Relaxed point defects in Se2ZnMg (P-4m2)

Each is one defect in a periodic cell, named by the atoms that it adds and removes. Nearby atoms may have rearranged, and its site needn't be the most stable one. Unless it was free, the lattice is the bulk crystal's, which may come from another functional.

Mg in place of one Se atom (Mg33Se63Zn32, charge +3, atomic moments summing to 0.3 μB), relaxed in r2SCAN:
128
Lattice="8.1854 8.1854 0 -8.1854 8.1854 0 0 0 23.3498" pbc="T T T"
Se -4.039 8.186 0.021
Se 4.075 8.186 0.02
Mg 6.476 8.187 1.141
Zn -4.076 6.119 1.379
Zn 3.993 6.053 1.393
Zn 0.004 6.173 1.386
Zn 0.004 10.198 1.386
Zn -4.076 10.252 1.379
Zn 3.993 10.32 1.393
Zn 0.053 2.486 1.634
Zn 0.054 13.884 1.634
Se -6.106 6.147 2.789
Se 2.024 6.143 2.791
Se -2.041 6.152 2.756
Se 6.117 6.167 2.779
Se -6.106 10.225 2.789
Se -2.041 10.222 2.755
Se 2.024 10.23 2.791
Se 6.116 10.206 2.78
Zn 2.075 4.109 4.201
Zn -6.144 8.186 4.225
Zn -2.041 8.188 4.182
Zn 2.017 8.186 4.205
Zn 2.075 12.263 4.201
Zn -2.033 4.264 4.295
Zn -2.033 12.109 4.295
Zn 6.143 8.186 4.359
Se 0.023 4.085 5.55
Se -4.089 8.186 5.536
Se -0.013 8.186 5.549
Se 0.023 12.287 5.549
Se -4.082 4.088 5.562
Se -8.163 8.186 5.59
Se 4.064 8.186 5.567
Se -4.082 12.284 5.561
Mg 0.009 6.147 7.12
Mg 4.096 6.14 7.144
Mg -4.093 6.153 7.125
Mg -4.093 10.218 7.125
Mg 0.01 10.225 7.12
Mg 4.096 10.231 7.144
Mg 0.003 2.06 7.152
Mg 0.002 14.311 7.152
Se -2.045 2.048 8.629
Se -6.13 6.137 8.625
Se -2.04 6.137 8.607
Se 2.046 6.138 8.621
Se -6.13 10.234 8.625
Se -2.04 10.234 8.607
Se 2.046 10.233 8.621
Se -2.045 14.323 8.629
Mg -2.043 4.102 10.171
Mg 2.052 4.095 10.175
Mg -6.13 8.185 10.173
Mg -2.039 8.186 10.157
Mg 2.048 8.185 10.17
Mg 6.142 8.185 10.179
Mg -2.043 12.269 10.171
Mg 2.052 12.276 10.175
Se -4.087 4.094 11.682
Se 0.003 4.096 11.681
Se -8.178 8.185 11.68
Se -4.081 8.185 11.677
Se 0.001 8.185 11.676
Se 4.093 8.185 11.683
Se -4.087 12.277 11.683
Se 0.003 12.274 11.681
Mg 0.005 2.047 13.199
Mg -4.083 6.141 13.202
Mg 0.003 6.143 13.203
Mg 4.092 6.137 13.203
Mg -4.083 10.229 13.202
Mg 0.003 10.227 13.203
Mg 4.092 10.233 13.203
Mg 0.005 14.323 13.199
Se -2.042 2.048 14.735
Se -6.133 6.139 14.735
Se -2.04 6.144 14.745
Se 2.048 6.142 14.743
Se -6.133 10.232 14.735
Se -2.04 10.227 14.745
Se 2.048 10.228 14.743
Se -2.042 14.322 14.735
Mg -2.034 4.093 16.235
Mg 2.043 4.091 16.233
Mg -6.119 8.185 16.229
Mg 2.045 8.185 16.249
Mg 6.13 8.185 16.226
Mg -2.034 12.278 16.235
Mg 2.043 12.28 16.233
Mg -2.038 8.185 16.253
Se -4.089 4.1 17.783
Se 0.006 4.082 17.804
Se -8.181 8.185 17.772
Se -4.091 8.185 17.81
Se 0.006 8.185 17.811
Se 4.098 8.185 17.809
Se -4.089 12.271 17.783
Se 0.006 12.289 17.804
Zn 0.017 2.021 19.11
Zn -4.065 6.128 19.135
Zn -0.008 6.131 19.138
Zn 4.069 6.119 19.118
Zn -4.065 10.243 19.135
Zn -0.008 10.24 19.138
Zn 4.069 10.252 19.118
Zn 0.017 14.35 19.11
Se -2.036 2.084 20.532
Se -2.036 14.288 20.533
Se 2.044 2.068 20.555
Se -2.041 6.141 20.565
Se 2.048 6.128 20.555
Se -2.041 10.23 20.565
Se 2.048 10.243 20.555
Se 2.044 14.303 20.555
Zn -5.651 8.185 21.609
Zn 5.789 8.186 21.586
Zn 1.916 8.185 21.827
Zn -2.065 4.118 21.923
Zn 2.081 4.105 21.932
Zn -2.011 8.186 21.921
Zn -2.065 12.253 21.923
Zn 2.081 12.266 21.932
Se -4.085 4.104 23.332
Se 0.004 4.151 23.298
Se 0.008 8.185 23.339
Se 0.004 12.22 23.297
Se -4.085 12.267 23.332

Mg in place of one Se atom (Mg33Se63Zn32, charge +1, atomic moments summing to 0.5 μB), loosely relaxed in r2SCAN:
128
Lattice="8.1854 8.1854 0 -8.1854 8.1854 0 0 0 23.3498" pbc="T T T"
Se 0.004 4.054 0.006
Se -4.071 8.187 0.032
Se -0.02 8.185 0.017
Mg 6.756 8.191 0.955
Zn 0.198 2.057 1.423
Zn -4.075 6.108 1.391
Zn 0.002 6.119 1.376
Zn 4.024 6.129 1.375
Zn 0.001 10.249 1.376
Zn 4.023 10.247 1.38
Zn -4.075 10.266 1.393
Zn 0.168 14.271 1.431
Se 6.134 6.171 2.747
Se 6.131 10.215 2.745
Se -6.063 6.126 2.835
Se -2.036 6.132 2.768
Se 2.026 6.137 2.784
Se -2.035 10.243 2.767
Se 2.023 10.238 2.785
Se -6.045 10.263 2.848
Zn -2.047 4.138 4.203
Zn 2.064 4.129 4.21
Zn -6.115 8.196 4.194
Zn -2.052 8.188 4.158
Zn 2.015 8.187 4.165
Zn 6.112 8.199 4.24
Zn -2.044 12.235 4.204
Zn 2.064 12.251 4.202
Se -8.18 8.187 5.541
Se -0.016 8.186 5.548
Se 0.002 12.289 5.549
Se -4.077 4.079 5.57
Se -0.001 4.085 5.55
Se -4.074 8.186 5.561
Se 4.06 8.186 5.558
Se -4.071 12.298 5.571
Mg 0.002 2.042 7.101
Mg -4.089 6.141 7.103
Mg 0 6.14 7.094
Mg 4.099 6.15 7.119
Mg -4.089 10.233 7.101
Mg 0 10.232 7.094
Mg 4.097 10.224 7.116
Mg 0.002 14.331 7.101
Se -2.039 2.042 8.623
Se 2.048 2.047 8.616
Se -6.138 6.14 8.617
Se -2.042 6.137 8.616
Se 2.043 6.14 8.619
Se -2.042 10.234 8.615
Se 2.043 10.232 8.619
Se -2.038 14.33 8.625
Mg -2.045 4.094 10.156
Mg 2.046 4.092 10.157
Mg -6.136 8.186 10.156
Mg -2.043 8.186 10.15
Mg 2.043 8.186 10.158
Mg 6.142 8.186 10.166
Mg -2.045 12.277 10.156
Mg 2.046 12.279 10.157
Se -4.092 4.093 11.679
Se 0 4.093 11.68
Se 4.094 4.093 11.679
Se -8.182 8.185 11.681
Se -4.088 8.185 11.675
Se -0.002 8.185 11.68
Se 4.091 8.185 11.681
Se -0.001 12.278 11.681
Mg -0.003 2.046 13.207
Mg -4.088 6.141 13.205
Mg -0.002 6.14 13.208
Mg 4.092 6.138 13.208
Mg -4.088 10.23 13.205
Mg -0.002 10.231 13.208
Mg 4.092 10.232 13.208
Mg -0.003 14.325 13.207
Se -2.048 2.05 14.743
Se -6.139 6.145 14.734
Se -2.047 6.144 14.745
Se 2.044 6.141 14.739
Se 6.137 6.136 14.743
Se -6.139 10.225 14.733
Se -2.047 10.227 14.745
Se 2.044 10.23 14.738
Mg 2.035 4.087 16.247
Mg 2.037 12.283 16.248
Mg -2.048 4.096 16.265
Mg -6.129 8.185 16.262
Mg -2.05 8.186 16.277
Mg 2.031 8.186 16.263
Mg 6.13 8.185 16.259
Mg -2.048 12.274 16.264
Se 0.001 0.001 17.789
Se 0 4.098 17.802
Se 4.075 4.079 17.784
Se -4.097 8.185 17.829
Se -0.007 8.185 17.82
Se 4.08 8.186 17.79
Se 0.001 12.271 17.8
Se 4.077 12.29 17.788
Zn -0.034 2.043 19.149
Zn 4.054 6.132 19.14
Zn 4.06 10.237 19.148
Zn -0.031 14.327 19.145
Zn -4.09 6.122 19.184
Zn -0.022 6.134 19.191
Zn -4.09 10.25 19.182
Zn -0.022 10.237 19.19
Se 6.109 10.243 20.516
Se -2.08 14.288 20.494
Se 2.015 2.066 20.577
Se -2.059 6.131 20.594
Se 2.032 6.135 20.567
Se -2.06 10.234 20.592
Se 2.032 10.239 20.566
Se 2.015 14.311 20.579
Zn -5.825 8.19 21.746
Zn 6.168 8.159 21.805
Zn -2.039 4.06 21.935
Zn 1.962 8.188 21.921
Zn -2.053 12.304 21.929
Zn 2.049 4.119 21.972
Zn -2.027 8.183 21.957
Zn 2.057 12.255 21.969
Se -4.081 4.09 23.338
Se 4.099 4.098 23.339
Se 4.013 8.188 23.335
Se 0 12.306 23.34

Mg in place of one Se atom (Mg33Se63Zn32, charge -1, atomic moments summing to 0.5 μB), relaxed in r2SCAN:
128
Lattice="8.1854 8.1854 0 -8.1854 8.1854 0 0 0 23.3498" pbc="T T T"
Se -4.18 8.186 0.068
Zn 0.668 2.111 0.711
Zn 0.672 14.272 0.679
Mg 7.221 8.186 1.022
Zn -4.052 6.147 1.425
Zn 4.078 6.13 1.384
Zn 0.019 6.201 1.407
Zn -4.05 10.225 1.424
Zn 0.019 10.172 1.406
Zn 4.081 10.243 1.382
Se 6.192 6.227 2.656
Se 6.193 10.146 2.657
Se 2.115 2.116 2.826
Se -2.003 6.122 2.793
Se 2.054 6.154 2.791
Se 2.056 10.221 2.787
Se -2.003 10.251 2.792
Se 2.107 14.26 2.814
Zn -1.957 4.032 4.092
Zn -6.106 8.185 4.09
Zn -1.955 12.341 4.09
Zn 2.114 4.124 4.188
Zn -2.037 8.187 4.152
Zn 2.055 8.189 4.16
Zn 6.086 8.186 4.165
Zn 2.108 12.254 4.18
Se -3.999 4.049 5.529
Se 0.039 4.08 5.545
Se -8.174 8.186 5.507
Se -4.083 8.186 5.538
Se -3.994 12.324 5.533
Se 0.039 12.293 5.545
Se 0.006 8.187 5.556
Se 4.082 8.187 5.578
Mg -4.066 6.119 7.039
Mg -4.066 10.253 7.04
Mg 0.018 2.025 7.06
Mg 0.007 6.13 7.072
Mg 4.118 6.142 7.101
Mg 0.007 10.243 7.071
Mg 4.117 10.232 7.099
Mg 0.018 14.348 7.06
Se -2.017 2.04 8.627
Se -6.114 6.137 8.594
Se -2.04 6.136 8.612
Se 2.053 6.136 8.618
Se -6.114 10.234 8.594
Se -2.04 10.236 8.612
Se 2.054 10.236 8.618
Se -2.016 14.332 8.627
Mg 2.044 4.085 10.145
Mg -6.127 8.186 10.129
Mg -2.05 8.186 10.142
Mg 2.044 12.287 10.145
Mg -2.046 4.094 10.15
Mg 2.043 8.186 10.151
Mg 6.149 8.186 10.166
Mg -2.046 12.278 10.15
Se -0.001 4.095 11.684
Se 4.089 4.092 11.682
Se -8.168 8.185 11.684
Se -4.094 8.185 11.681
Se -0.008 8.185 11.682
Se 4.09 8.185 11.686
Se -0.001 12.276 11.684
Se 4.088 12.278 11.683
Mg -0.011 2.049 13.221
Mg -4.111 6.139 13.223
Mg -0.02 6.14 13.224
Mg 4.079 6.137 13.225
Mg -4.111 10.231 13.223
Mg -0.02 10.23 13.224
Mg 4.079 10.233 13.225
Mg -0.011 14.321 13.221
Se 2.028 6.136 14.749
Se 2.028 10.233 14.748
Se 2.028 2.046 14.752
Se -2.067 6.14 14.754
Se 6.127 6.132 14.75
Se -2.067 10.23 14.754
Se 6.128 10.238 14.75
Se 2.028 14.323 14.753
Mg -2.081 4.096 16.306
Mg 2.008 4.094 16.299
Mg -6.172 8.185 16.304
Mg -2.1 8.185 16.305
Mg 2.018 8.185 16.288
Mg 6.154 8.184 16.287
Mg -2.082 12.273 16.307
Mg 2.01 12.275 16.299
Se -0.034 4.087 17.825
Se 4.049 4.067 17.815
Se -4.141 8.184 17.829
Se -0.037 8.184 17.8
Se 4.088 8.182 17.773
Se 8.169 8.184 17.838
Se -0.034 12.282 17.823
Se 4.051 12.298 17.815
Zn -0.057 6.141 19.205
Zn 4.072 6.137 19.162
Zn -0.057 10.229 19.205
Zn 4.075 10.226 19.162
Zn 0.041 2.051 19.261
Zn -4.227 6.151 19.266
Zn -4.231 10.215 19.267
Zn 0.041 14.318 19.261
Se 2.03 6.176 20.52
Se 2.031 10.191 20.518
Se -2.112 6.148 20.569
Se 6.102 6.133 20.563
Se -2.114 10.221 20.568
Se 6.103 10.237 20.564
Se -6.198 6.208 20.697
Se -6.201 10.158 20.701
Zn 2.044 12.251 21.849
Zn 2.042 4.117 21.852
Zn 1.935 8.184 21.938
Zn 6.017 8.184 21.91
Zn -2.088 4.099 21.958
Zn -2.174 8.185 21.976
Zn -2.089 12.271 21.956
Zn -6.76 8.2 23.025
Se 4.064 4.091 23.344
Se 0.001 4.289 23.259
Se -0.083 8.186 23.332
Se 3.969 8.185 23.336
Se 0.001 12.083 23.255
Se 4.064 12.281 23.344

Zn in place of one Se atom (Mg32Se63Zn33, charge +2), relaxed in r2SCAN:
128
Lattice="8.1854 8.1854 0 -8.1854 8.1854 0 0 0 23.3498" pbc="T T T"
Zn 0.005 0.033 0
Se -4.091 4.093 -0.002
Se 4.09 4.093 -0.002
Se -4.04 8.187 0.033
Se 4.041 8.186 0.034
Zn -4.074 6.114 1.393
Zn 4.075 6.113 1.393
Zn -0.001 6.179 1.41
Zn 0 10.196 1.408
Zn -4.075 10.258 1.395
Zn 4.076 10.258 1.395
Zn 0.001 2.388 1.62
Zn -0.001 13.96 1.636
Se -6.121 6.149 2.779
Se -2.047 6.143 2.765
Se 2.046 6.141 2.764
Se 6.121 6.151 2.78
Se -6.123 10.224 2.778
Se -2.046 10.231 2.764
Se 2.046 10.229 2.764
Se 6.123 10.224 2.779
Zn -2.051 4.13 4.194
Zn 2.049 4.129 4.195
Zn -6.161 8.186 4.214
Zn -2.044 8.188 4.172
Zn 2.039 8.185 4.172
Zn 6.159 8.189 4.216
Zn -2.052 12.243 4.194
Zn 2.049 12.242 4.194
Se -4.094 4.093 5.537
Se -0.001 4.089 5.533
Se 4.092 4.093 5.538
Se -4.095 8.185 5.525
Se -0.002 8.186 5.53
Se 4.092 8.186 5.525
Se -0.002 12.283 5.533
Se 0 0 5.563
Mg -0.001 2.056 7.109
Mg -4.094 6.144 7.093
Mg -0.001 6.142 7.088
Mg 4.093 6.145 7.093
Mg -4.094 10.226 7.093
Mg 0 10.229 7.088
Mg 4.093 10.226 7.092
Mg -0.001 14.314 7.109
Se -6.136 6.138 8.607
Se -2.046 6.139 8.599
Se 2.045 6.139 8.599
Se 6.134 6.138 8.607
Se -6.136 10.232 8.607
Se -2.046 10.231 8.599
Se 2.045 10.231 8.599
Se 6.135 10.233 8.607
Mg -2.047 4.096 10.149
Mg 2.047 4.096 10.149
Mg -2.045 8.185 10.146
Mg 2.044 8.185 10.146
Mg -2.047 12.274 10.149
Mg 2.047 12.274 10.149
Mg -6.137 8.185 10.152
Mg 6.136 8.185 10.152
Se 0 0 11.675
Se -4.093 4.093 11.674
Se 0 4.097 11.674
Se 4.093 4.093 11.674
Se -4.089 8.186 11.675
Se 0 8.186 11.675
Se 4.089 8.186 11.675
Se 0 12.274 11.674
Mg 0 2.049 13.197
Mg -4.088 6.138 13.199
Mg 0 6.141 13.203
Mg 4.089 6.138 13.199
Mg -4.088 10.233 13.2
Mg 0 10.23 13.203
Mg 4.089 10.233 13.2
Mg 0 14.322 13.196
Se -2.048 2.052 14.741
Se 2.048 2.052 14.741
Se 2.046 10.232 14.75
Se -2.047 14.32 14.741
Se 2.048 14.321 14.741
Se -2.046 6.141 14.75
Se 2.046 6.141 14.75
Se -2.045 10.232 14.75
Mg -6.127 8.186 16.237
Mg 6.127 8.186 16.237
Mg -2.04 4.093 16.256
Mg 2.04 4.093 16.257
Mg -2.042 8.186 16.262
Mg 2.043 8.187 16.261
Mg -2.041 12.279 16.256
Mg 2.041 12.28 16.256
Se 0 0.001 17.781
Se -4.092 4.095 17.809
Se 0 4.093 17.825
Se 4.093 4.095 17.809
Se -4.097 8.188 17.814
Se 0.001 8.19 17.819
Se 4.097 8.187 17.814
Se 0 12.285 17.823
Zn 0 2.024 19.134
Zn 0.001 14.35 19.136
Zn -4.057 6.136 19.156
Zn 0.002 6.147 19.179
Zn 4.058 6.137 19.156
Zn -4.056 10.239 19.155
Zn 0.001 10.234 19.18
Zn 4.056 10.238 19.155
Se -2.039 2.062 20.566
Se 2.039 2.062 20.567
Se -2.044 6.135 20.581
Se 2.045 6.137 20.582
Se -2.044 10.236 20.582
Se 2.044 10.236 20.583
Se -2.038 14.311 20.568
Se 2.039 14.311 20.569
Zn -5.737 8.187 21.705
Zn 5.738 8.187 21.704
Zn -2.007 8.185 21.934
Zn 2.008 8.186 21.936
Zn -2.07 4.108 21.959
Zn 2.069 4.11 21.958
Zn -2.074 12.263 21.959
Zn 2.073 12.262 21.959
Se 0 4.129 23.325
Se 0 8.187 23.346
Se -0.001 12.242 23.319

Zn in place of one Se atom (Mg32Se63Zn33, charge +4), relaxed in r2SCAN:
128
Lattice="8.1854 8.1854 0 -8.1854 8.1854 0 0 0 23.3498" pbc="T T T"
Zn 0.003 14.363 1.048
Zn -3.776 6.133 1.116
Zn 3.772 6.133 1.112
Zn 0 2.037 1.291
Zn 0 6.14 1.333
Zn 0 10.213 1.311
Zn -4.084 10.263 1.306
Zn 4.085 10.266 1.305
Se -2.039 2.075 2.721
Se 2.039 2.078 2.721
Se -2.049 10.198 2.725
Se 2.05 10.199 2.724
Se -2.024 6.125 2.78
Se 2.024 6.127 2.781
Se -2.043 14.316 2.765
Se 2.04 14.315 2.769
Zn -5.553 8.258 3.803
Zn 5.544 8.257 3.799
Zn -0.003 13.961 3.895
Zn -2.011 8.179 4.134
Zn 2.009 8.181 4.135
Zn -2.265 12.109 4.15
Zn -2.043 4.083 4.151
Zn 2.043 4.085 4.153
Zn 2.266 12.109 4.15
Se -0.001 4.049 5.526
Se -0.001 8.171 5.514
Se 0.001 12.248 5.539
Se -4.029 4.089 5.584
Se 4.031 4.089 5.584
Se -4.021 8.184 5.589
Se 4.02 8.182 5.589
Mg -4.059 6.122 7.145
Mg -0.001 6.14 7.08
Mg 4.057 6.121 7.145
Mg -4.085 10.245 7.142
Mg 4.085 10.244 7.141
Mg 0 10.015 7.225
Mg 0 2.51 7.506
Mg -0.002 13.687 7.674
Se -2.018 6.153 8.619
Se 2.016 6.152 8.62
Se -2.043 10.292 8.637
Se 2.044 10.291 8.637
Se -6.066 6.164 8.691
Se 6.064 6.164 8.691
Se -6.082 10.232 8.691
Se 6.082 10.233 8.69
Mg -2.042 8.204 10.206
Mg 2.041 8.203 10.206
Mg -2.071 4.143 10.25
Mg 2.07 4.142 10.251
Mg -6.143 8.206 10.291
Mg 6.143 8.207 10.291
Mg -2.109 12.289 10.297
Mg 2.107 12.288 10.297
Se -0.001 0.021 11.745
Se -0.001 4.111 11.693
Se -4.07 8.208 11.714
Se -0.001 8.217 11.688
Se 4.069 8.208 11.714
Se -0.001 12.315 11.687
Se -4.067 4.116 11.772
Se 4.066 4.115 11.773
Mg 0 6.17 13.242
Mg 0 10.256 13.247
Mg -0.001 2.087 13.277
Mg -4.08 6.181 13.291
Mg 4.079 6.181 13.291
Mg -4.094 10.236 13.291
Mg 4.093 10.237 13.291
Mg 0 14.338 13.285
Se -2.043 2.067 14.783
Se 2.042 2.067 14.783
Se -6.135 6.162 14.778
Se -2.028 6.166 14.775
Se 2.027 6.166 14.775
Se 6.135 6.162 14.777
Se -2.034 10.254 14.77
Se 2.033 10.254 14.769
Mg -2.041 4.119 16.292
Mg 2.041 4.12 16.292
Mg -6.137 8.206 16.297
Mg -2.035 8.211 16.292
Mg 2.035 8.211 16.292
Mg 6.137 8.207 16.297
Mg -2.049 12.298 16.289
Mg 2.049 12.298 16.289
Se 0 0.03 17.821
Se -4.09 4.12 17.817
Se 0 4.129 17.832
Se 4.09 4.12 17.817
Se -4.085 8.209 17.823
Se 0 8.213 17.835
Se 4.085 8.209 17.823
Se 0 12.302 17.818
Zn 0.001 14.354 19.143
Zn 0.001 2.078 19.155
Zn -4.071 6.162 19.159
Zn 0.001 6.173 19.181
Zn 4.072 6.162 19.159
Zn -4.083 10.262 19.153
Zn 0 10.264 19.164
Zn 4.085 10.263 19.153
Se -2.052 2.06 20.549
Se 2.053 2.06 20.55
Se -6.135 6.155 20.544
Se 6.136 6.155 20.543
Se -2.044 6.153 20.583
Se 2.045 6.153 20.583
Se -2.045 10.246 20.566
Se 2.046 10.245 20.566
Zn -6.11 8.194 21.847
Zn 6.111 8.194 21.846
Zn -2.01 4.09 21.879
Zn 2.01 4.09 21.879
Zn -2.025 8.207 21.893
Zn 2.026 8.207 21.894
Zn -2.041 12.304 21.852
Zn 2.042 12.303 21.852
Se 0 0.054 23.248
Se 0 4.095 23.344
Se -4.095 8.211 23.318
Se 0 8.179 23.334
Se 4.097 8.213 23.319
Se -4.09 12.27 23.283
Se 0.001 12.252 23.298
Se 4.091 12.273 23.283

Zn in place of one Se atom (Mg32Se63Zn33, charge -2), relaxed in r2SCAN:
128
Lattice="8.1854 8.1854 0 -8.1854 8.1854 0 0 0 23.3498" pbc="T T T"
Se -4.091 4.11 0.004
Se 4.092 4.107 0
Se 0.003 4.338 0.002
Se -0.004 8.264 -0.002
Se -3.96 8.19 0.064
Se 3.947 8.18 0.062
Zn -0.014 14.536 0.236
Zn 0.02 2.304 1.363
Zn 0.004 6.285 1.43
Zn -4.101 10.267 1.406
Zn 0.002 10.276 1.425
Zn 4.106 10.261 1.4
Zn -4.102 6.165 1.46
Zn 4.112 6.154 1.455
Se -1.939 14.393 2.627
Se 1.956 14.386 2.643
Se -2.059 2.165 2.816
Se 2.069 2.164 2.825
Se -2.033 6.185 2.825
Se 2.042 6.191 2.822
Se -2.038 10.305 2.798
Se 2.045 10.307 2.796
Zn -6.16 8.193 4.038
Zn 6.17 8.2 4.03
Zn -2.012 12.441 4.073
Zn 2.026 12.436 4.084
Zn -2.068 4.151 4.21
Zn 2.079 4.16 4.209
Zn -2.059 8.248 4.153
Zn 2.07 8.255 4.153
Se 0.002 0.036 5.513
Se -4.122 8.242 5.524
Se 4.134 8.241 5.522
Se 0.003 12.339 5.537
Se 0.007 4.139 5.589
Se -4.138 4.177 5.567
Se 4.153 4.18 5.561
Se 0.006 8.238 5.551
Mg 0.003 2.059 7.048
Mg -4.084 10.291 7.032
Mg 0.004 10.296 7.045
Mg 4.094 10.286 7.033
Mg 0.002 14.379 7.041
Mg -4.103 6.217 7.065
Mg 0.003 6.195 7.074
Mg 4.111 6.217 7.062
Se -2.049 2.068 8.605
Se 2.056 2.07 8.603
Se -6.147 6.172 8.619
Se -2.051 6.174 8.617
Se 2.059 6.174 8.615
Se 6.152 6.172 8.619
Se -2.044 10.259 8.605
Se 2.051 10.258 8.604
Mg -2.049 4.114 10.128
Mg 2.05 4.115 10.127
Mg -6.138 8.213 10.138
Mg -2.047 8.217 10.139
Mg 2.048 8.216 10.139
Mg 6.138 8.212 10.139
Mg -2.047 12.302 10.132
Mg 2.047 12.301 10.131
Se -4.092 4.09 11.675
Se 0.001 4.093 11.666
Se 4.092 4.09 11.675
Se -4.092 8.182 11.681
Se 0 8.186 11.678
Se 4.092 8.181 11.681
Se 0 12.273 11.673
Se 0 16.361 11.676
Mg -0.002 2.039 13.2
Mg -4.094 6.131 13.222
Mg -0.002 6.134 13.213
Mg 4.09 6.13 13.222
Mg -4.101 10.227 13.217
Mg -0.002 10.229 13.217
Mg 4.097 10.227 13.217
Mg -0.002 14.311 13.22
Se -2.044 6.099 14.745
Se 2.039 6.099 14.745
Se -6.153 10.189 14.732
Se -2.052 10.2 14.736
Se 2.048 10.201 14.736
Se 6.149 10.191 14.733
Se -2.047 14.284 14.748
Se 2.044 14.284 14.748
Mg -2.021 4.042 16.296
Mg 2.01 4.041 16.294
Mg -6.171 8.146 16.304
Mg 6.166 8.146 16.304
Mg -2.063 8.153 16.291
Mg 2.057 8.154 16.29
Mg -2.07 12.233 16.308
Mg 2.064 12.233 16.309
Se -0.004 4.01 17.845
Se -4.114 8.133 17.788
Se -0.003 8.126 17.783
Se 4.109 8.13 17.789
Se -4.137 12.172 17.792
Se -0.004 12.235 17.794
Se 4.127 12.183 17.799
Se -0.003 16.341 17.849
Zn -4.065 6.071 19.17
Zn -0.004 6.081 19.208
Zn 4.056 6.058 19.155
Zn -0.001 10.181 19.189
Zn 0 14.275 19.246
Zn -4.222 10.143 19.269
Zn 4.212 10.147 19.265
Zn -0.003 1.995 19.36
Se -2.081 10.136 20.51
Se 2.076 10.137 20.515
Se -2.111 14.219 20.51
Se 2.101 14.229 20.522
Se -2.045 6.085 20.567
Se 2.042 6.085 20.56
Se -6.17 10.08 20.737
Se 6.161 10.077 20.733
Zn -2.1 12.176 21.879
Zn 2.097 12.183 21.883
Zn -2.03 4.019 21.982
Zn 2.029 4.025 21.978
Zn -2.026 8.135 21.961
Zn 2.015 8.13 21.958
Zn 6.15 7.71 22.425
Zn -6.184 7.729 22.455
Se -0.003 12.147 23.183
Zn -0.036 0.496 23.333

Zn in place of one Se atom (Mg32Se63Zn33, charge +1, atomic moments summing to 0.5 μB), relaxed in r2SCAN:
128
Lattice="8.1854 8.1854 0 -8.1854 8.1854 0 0 0 23.3498" pbc="T T T"
Se -3.979 8.186 0.028
Se 3.979 8.186 0.028
Zn -4.054 6.13 1.371
Zn 4.054 6.129 1.371
Zn 0 6.169 1.383
Zn -4.055 10.241 1.372
Zn 0 10.202 1.383
Zn 4.054 10.241 1.372
Zn 0 2.363 1.564
Zn -0.001 13.998 1.572
Se -2.034 6.132 2.768
Se 2.034 6.131 2.768
Se -6.123 6.155 2.75
Se 6.122 6.155 2.751
Se -6.123 10.217 2.75
Se -2.035 10.241 2.768
Se 2.034 10.241 2.768
Se 6.122 10.218 2.751
Zn -2.045 4.103 4.163
Zn 2.041 4.102 4.163
Zn -6.167 8.187 4.174
Zn -2.04 8.186 4.151
Zn 2.036 8.186 4.151
Zn 6.166 8.187 4.175
Zn -2.048 12.27 4.163
Zn 2.044 12.27 4.163
Se -4.093 4.092 5.525
Se -0.002 4.08 5.532
Se 4.09 4.092 5.525
Se -4.101 8.185 5.513
Se -0.002 8.186 5.533
Se 4.099 8.185 5.513
Se -0.002 12.291 5.53
Se 0 0 5.551
Mg 0 2.049 7.099
Mg -4.093 6.143 7.075
Mg -0.001 6.136 7.077
Mg 4.092 6.143 7.075
Mg -4.093 10.227 7.076
Mg -0.001 10.235 7.077
Mg 4.092 10.227 7.075
Mg 0 14.321 7.098
Se -6.133 6.14 8.605
Se -2.048 6.139 8.598
Se 2.047 6.139 8.598
Se 6.133 6.14 8.605
Se -6.133 10.23 8.605
Se -2.048 10.232 8.597
Se 2.047 10.232 8.597
Se 6.133 10.231 8.605
Mg -2.049 4.094 10.146
Mg 2.048 4.094 10.146
Mg -2.045 8.185 10.144
Mg 2.045 8.185 10.144
Mg -2.049 12.276 10.146
Mg 2.048 12.276 10.146
Mg -6.135 8.185 10.151
Mg 6.135 8.185 10.151
Se 0 0 11.673
Se -4.093 4.093 11.675
Se 0 4.094 11.671
Se 4.093 4.093 11.675
Se -4.088 8.185 11.676
Se 0 8.185 11.674
Se 4.088 8.186 11.676
Se 0 12.276 11.671
Mg 0 2.048 13.205
Mg -4.09 6.138 13.209
Mg 0 6.138 13.208
Mg 4.09 6.138 13.209
Mg -4.089 10.233 13.209
Mg 0 10.233 13.208
Mg 4.09 10.233 13.209
Mg 0 14.323 13.204
Se -2.046 2.049 14.743
Se 2.047 2.049 14.743
Se -6.139 6.138 14.742
Se -2.044 6.136 14.749
Se 2.044 6.136 14.749
Se 6.139 6.138 14.742
Se -2.044 10.236 14.75
Se 2.044 10.236 14.749
Mg -2.047 4.089 16.277
Mg 2.048 4.09 16.278
Mg -6.139 8.186 16.264
Mg -2.042 8.186 16.272
Mg 2.042 8.186 16.273
Mg 6.14 8.186 16.264
Mg -2.047 12.283 16.277
Mg 2.048 12.283 16.277
Se 0 0.001 17.807
Se -4.093 4.096 17.827
Se 0 4.068 17.822
Se 4.094 4.097 17.827
Se -4.095 8.189 17.809
Se 0 8.188 17.822
Se 4.096 8.189 17.808
Se 0 12.308 17.822
Zn 0.001 2.023 19.202
Zn 0.001 6.122 19.177
Zn -4.094 6.154 19.191
Zn 4.096 6.154 19.192
Zn -4.09 10.225 19.19
Zn 4.092 10.225 19.19
Zn 0.001 10.255 19.178
Zn 0.001 14.352 19.203
Se -2.043 6.137 20.567
Se 2.045 6.137 20.567
Se -6.137 6.165 20.602
Se 6.139 6.166 20.603
Se -6.135 10.213 20.597
Se -2.043 10.236 20.568
Se 2.044 10.236 20.568
Se 6.136 10.213 20.597
Zn -2.079 4.091 21.923
Zn 2.079 4.091 21.923
Zn -2.003 8.186 21.923
Zn 2.003 8.186 21.923
Zn -2.08 12.282 21.923
Zn 2.08 12.282 21.923
Zn -5.976 8.191 22.015
Zn 5.976 8.192 22.016
Zn 0.001 0.014 23.167
Se -4.093 4.093 23.344
Se 0 4.128 23.296
Se 4.092 4.093 23.344
Se 0 8.186 23.335
Se 0 12.243 23.296
